Relaxed structures: R-3m RbDyO2(0001) on R3m InSe(0001)

4 cells of RbDyO2(0001) on 3 of InSe(0001), with [11-20] along [10-10]; the film is strained by +0.5% and +0.5% in the plane and −0.2% along its normal. The learned potential PET-MAD placed the film on the substrate, for up to three pairs of terminations. DFT then relaxed up to 6 Å on each side of the interface, with the rest of the substrate held and the rest of the film rigid, and the same atoms of each slab alone.

The strained slab of R-3m RbDyO2(0001) alone (12 Dy, 24 O and 12 Rb atoms), relaxed in r2SCAN+rVV10:
48
Lattice="0 6.9663 0 -6.033 -3.4832 0 0 0 32" pbc="T T F"
Rb -1.958 -0.648 6.602
Rb -1.951 2.834 6.602
O -0.891 1.095 8.355
O -0.891 4.578 8.355
O -3.766 -0.646 8.478
O -3.765 2.837 8.477
Dy -5.817 -0.645 9.464
Dy -5.817 2.838 9.462
Dy -2.833 1.096 9.617
Dy -2.833 4.579 9.617
O -4.875 -2.388 10.648
O -4.875 1.095 10.648
O -1.777 -0.646 10.706
O -1.778 2.837 10.707
Rb -3.823 -0.645 12.771
Rb -0.806 1.096 12.771
Rb -3.823 2.838 12.771
Rb -0.806 4.579 12.771
O -5.834 -0.645 14.863
O -2.817 1.096 14.863
O -5.834 2.838 14.863
O -2.817 4.58 14.863
Dy -4.828 -2.387 16.001
Dy -1.812 -0.645 16.001
Dy -4.828 1.096 16.001
Dy -1.812 2.838 16.001
O -3.823 -0.646 17.139
O -0.806 1.096 17.139
O -3.823 2.838 17.139
O -0.806 4.579 17.139
Rb -5.834 -0.645 19.231
Rb -2.817 1.096 19.231
Rb -5.834 2.838 19.231
Rb -2.817 4.579 19.231
O -4.795 -2.389 21.328
O -1.846 -0.648 21.277
O -4.795 1.094 21.328
O -1.846 2.835 21.277
Dy -0.796 1.093 22.394
Dy -0.796 4.577 22.394
Dy -3.84 -0.648 22.535
Dy -3.84 2.835 22.535
O -5.889 -0.648 23.519
O -5.889 2.835 23.519
O -2.747 1.094 23.627
O -2.747 4.577 23.627
Rb -1.68 -0.646 25.459
Rb -1.68 2.837 25.459
